Relaxed structures: Fm-3m BaF2(111) on Fm-3m BaS(100)

6 cells of BaF2(111) on 5 of BaS(100), with [10-1] along [011]; the film is strained by +3.8% and −0.1% in the plane and −1.4% along its normal. The learned potential PET-MAD placed the film on the substrate, for up to three pairs of terminations. DFT then relaxed up to 6 Å on each side of the interface, with the rest of the substrate held and the rest of the film rigid, and the same atoms of each slab alone.

The interface (66 Ba, 72 F and 30 S atoms), relaxed in r2SCAN+rVV10:
168
Lattice="4.517 0 0 0 22.585 0 0 0 51.2" pbc="T T F"
Ba 2.262 2.259 6.747
Ba 2.262 6.776 6.747
Ba 2.262 11.293 6.747
Ba 2.262 15.81 6.747
Ba 2.262 20.327 6.747
S 0.002 0.002 6.753
S 0.002 4.519 6.753
S 0.002 9.036 6.753
S 0.002 13.553 6.753
S 0.002 18.07 6.753
Ba 0.004 0.004 9.887
S 2.26 2.264 9.879
Ba 0.004 4.521 9.887
S 2.26 6.781 9.879
Ba 0.004 9.038 9.887
S 2.26 11.298 9.879
Ba 0.004 13.555 9.887
S 2.26 15.815 9.879
Ba 0.004 18.072 9.887
S 2.26 20.332 9.879
S 0 0 13.095
Ba 2.259 2.259 13.095
S 0 4.517 13.095
Ba 2.259 6.775 13.095
S 0 9.034 13.095
Ba 2.259 11.292 13.095
S 0 13.551 13.095
Ba 2.259 15.809 13.095
S 0 18.068 13.095
Ba 2.259 20.326 13.095
Ba 0 0 16.289
S 2.259 2.259 16.289
Ba 0 4.517 16.289
S 2.259 6.775 16.289
Ba 0 9.034 16.289
S 2.259 11.292 16.289
Ba 0 13.551 16.289
S 2.259 15.809 16.289
Ba 0 18.068 16.289
S 2.259 20.326 16.289
S 0.001 0.011 19.463
Ba 2.265 2.251 19.472
S 0.009 4.5 19.475
Ba 2.254 6.769 19.498
S 4.503 9.025 19.525
Ba 2.247 11.305 19.549
S 4.508 13.573 19.525
Ba 2.254 15.832 19.494
S 0.004 18.102 19.475
Ba 2.264 20.34 19.471
Ba 4.475 0.006 22.615
Ba 0.103 4.442 22.614
S 2.177 15.937 22.64
Ba 0.041 18.161 22.632
S 2.261 2.216 22.682
S 2.229 6.683 22.681
Ba 4.399 8.964 22.691
S 2.306 11.303 22.748
Ba 4.504 13.659 22.71
S 2.321 20.398 22.66
F 3.898 14.847 25.125
F 3.694 0.205 25.21
F 0.972 4.182 25.221
F 0.89 18.798 25.167
F 3.724 8.019 25.258
F 1.128 11.512 25.816
Ba 1.336 1.597 25.987
Ba 1.329 16.361 26.025
Ba 3.329 20.251 25.99
Ba 3.329 5.426 26.069
Ba 1.385 9.043 26.24
Ba 3.406 12.621 26.294
F 3.482 2.826 26.896
F 3.462 17.64 26.881
F 1.2 21.528 26.874
F 1.149 6.522 27.014
F 3.562 10.133 27.134
F 1.3 14.019 27.095
F 1.244 1.512 28.661
F 3.438 5.282 28.706
F 1.232 16.563 28.717
F 3.453 20.302 28.661
F 1.27 9 28.834
F 3.485 12.776 28.869
Ba 3.491 2.737 29.58
Ba 1.2 6.492 29.645
Ba 3.488 17.773 29.573
Ba 1.208 21.545 29.565
Ba 3.51 10.255 29.692
Ba 1.223 14.037 29.662
F 3.483 0.201 30.481
F 1.225 3.966 30.481
F 3.483 7.73 30.481
F 1.225 11.494 30.481
F 3.483 15.258 30.481
F 1.225 19.022 30.481
F 3.486 2.747 32.276
F 1.228 6.511 32.276
F 3.486 10.275 32.276
F 1.228 14.04 32.276
F 3.486 17.804 32.276
F 1.228 21.568 32.276
Ba 3.485 0.22 33.132
Ba 1.226 3.984 33.132
Ba 3.485 7.748 33.132
Ba 1.226 11.512 33.132
Ba 3.485 15.277 33.132
Ba 1.226 19.041 33.132
F 1.225 1.456 33.986
F 3.483 5.22 33.986
F 1.225 8.985 33.986
F 3.483 12.749 33.986
F 1.225 16.513 33.986
F 3.483 20.277 33.986
F 3.486 0.238 35.782
F 1.228 4.002 35.782
F 3.486 7.766 35.782
F 1.228 11.53 35.782
F 3.486 15.294 35.782
F 1.228 19.059 35.782
Ba 1.226 1.475 36.637
Ba 3.485 5.239 36.637
Ba 1.226 9.003 36.637
Ba 3.485 12.767 36.637
Ba 1.226 16.531 36.637
Ba 3.485 20.296 36.637
F 3.483 2.711 37.492
F 1.225 6.475 37.492
F 3.483 10.239 37.492
F 1.225 14.003 37.492
F 3.483 17.767 37.492
F 1.225 21.532 37.492
F 1.228 1.492 39.287
F 3.486 5.257 39.287
F 1.228 9.021 39.287
F 3.486 12.785 39.287
F 1.228 16.549 39.287
F 3.486 20.313 39.287
Ba 3.478 2.726 40.154
Ba 1.219 6.49 40.154
Ba 3.478 10.254 40.154
Ba 1.219 14.019 40.154
Ba 3.478 17.783 40.154
Ba 1.219 21.547 40.154
F 3.484 0.199 41.029
F 1.226 3.963 41.029
F 3.484 7.727 41.029
F 1.226 11.492 41.029
F 3.484 15.256 41.029
F 1.226 19.02 41.029
F 3.485 2.735 42.782
F 1.226 6.499 42.782
F 3.485 10.263 42.782
F 1.226 14.027 42.782
F 3.485 17.791 42.782
F 1.226 21.555 42.782
Ba 3.481 0.208 43.652
Ba 1.222 3.972 43.652
Ba 3.481 7.737 43.652
Ba 1.222 11.501 43.652
Ba 3.481 15.265 43.652
Ba 1.222 19.029 43.652
F 1.226 1.457 44.424
F 3.484 5.221 44.424
F 1.226 8.985 44.424
F 3.484 12.749 44.424
F 1.226 16.514 44.424
F 3.484 20.278 44.424

The strained slab of Fm-3m BaF2(111) alone (36 Ba and 72 F atoms), relaxed in r2SCAN+rVV10:
108
Lattice="4.517 0 0 0 22.585 0 0 0 33.6" pbc="T T F"
F 3.482 0.242 7.266
F 1.225 4.005 7.265
F 3.482 7.771 7.265
F 1.223 11.534 7.27
F 3.484 15.3 7.259
F 1.224 19.063 7.266
Ba 1.219 1.487 8.037
Ba 3.477 5.252 8.036
Ba 1.218 9.017 8.038
Ba 3.474 12.781 8.041
Ba 1.22 16.545 8.034
Ba 3.477 20.309 8.037
F 3.481 2.725 8.906
F 1.222 6.489 8.906
F 3.48 10.253 8.907
F 1.224 14.019 8.906
F 3.481 17.781 8.904
F 1.222 21.545 8.906
F 1.223 1.506 10.657
F 3.482 5.269 10.656
F 1.224 9.034 10.658
F 3.482 12.799 10.659
F 1.223 16.562 10.656
F 3.481 20.326 10.656
Ba 3.48 2.74 11.532
Ba 1.219 6.504 11.532
Ba 3.479 10.267 11.536
Ba 1.221 14.032 11.534
Ba 3.48 17.796 11.532
Ba 1.221 21.56 11.533
F 3.48 0.211 12.398
F 1.221 3.975 12.398
F 3.48 7.739 12.398
F 1.221 11.503 12.398
F 3.48 15.268 12.398
F 1.221 19.032 12.398
F 3.483 2.757 14.194
F 1.224 6.521 14.194
F 3.483 10.285 14.194
F 1.224 14.049 14.194
F 3.483 17.813 14.194
F 1.224 21.578 14.194
Ba 3.481 0.229 15.049
Ba 1.223 3.994 15.049
Ba 3.481 7.758 15.049
Ba 1.223 11.522 15.049
Ba 3.481 15.286 15.049
Ba 1.223 19.05 15.049
F 1.221 1.466 15.904
F 3.48 5.23 15.904
F 1.221 8.994 15.904
F 3.48 12.758 15.904
F 1.221 16.522 15.904
F 3.48 20.286 15.904
F 3.483 0.247 17.699
F 1.224 4.011 17.699
F 3.483 7.776 17.699
F 1.224 11.54 17.699
F 3.483 15.304 17.699
F 1.224 19.068 17.699
Ba 1.223 1.484 18.554
Ba 3.481 5.248 18.554
Ba 1.223 9.012 18.554
Ba 3.481 12.777 18.554
Ba 1.223 16.541 18.554
Ba 3.481 20.305 18.554
F 3.48 2.72 19.409
F 1.221 6.484 19.409
F 3.48 10.249 19.409
F 1.221 14.013 19.409
F 3.48 17.777 19.409
F 1.221 21.541 19.409
F 1.224 1.502 21.204
F 3.483 5.266 21.204
F 1.224 9.03 21.204
F 3.483 12.794 21.204
F 1.224 16.559 21.204
F 3.483 20.323 21.204
Ba 3.474 2.736 22.072
Ba 1.216 6.5 22.072
Ba 3.474 10.264 22.072
Ba 1.216 14.028 22.072
Ba 3.474 17.792 22.072
Ba 1.216 21.556 22.072
F 3.481 0.208 22.946
F 1.222 3.973 22.946
F 3.481 7.737 22.946
F 1.222 11.501 22.946
F 3.481 15.265 22.946
F 1.222 19.029 22.946
F 3.481 2.744 24.699
F 1.223 6.508 24.699
F 3.481 10.272 24.699
F 1.223 14.037 24.699
F 3.481 17.801 24.699
F 1.223 21.565 24.699
Ba 3.478 0.218 25.569
Ba 1.219 3.982 25.569
Ba 3.478 7.746 25.569
Ba 1.219 11.51 25.569
Ba 3.478 15.274 25.569
Ba 1.219 19.039 25.569
F 1.222 1.466 26.341
F 3.481 5.231 26.341
F 1.222 8.995 26.341
F 3.481 12.759 26.341
F 1.222 16.523 26.341
F 3.481 20.287 26.341
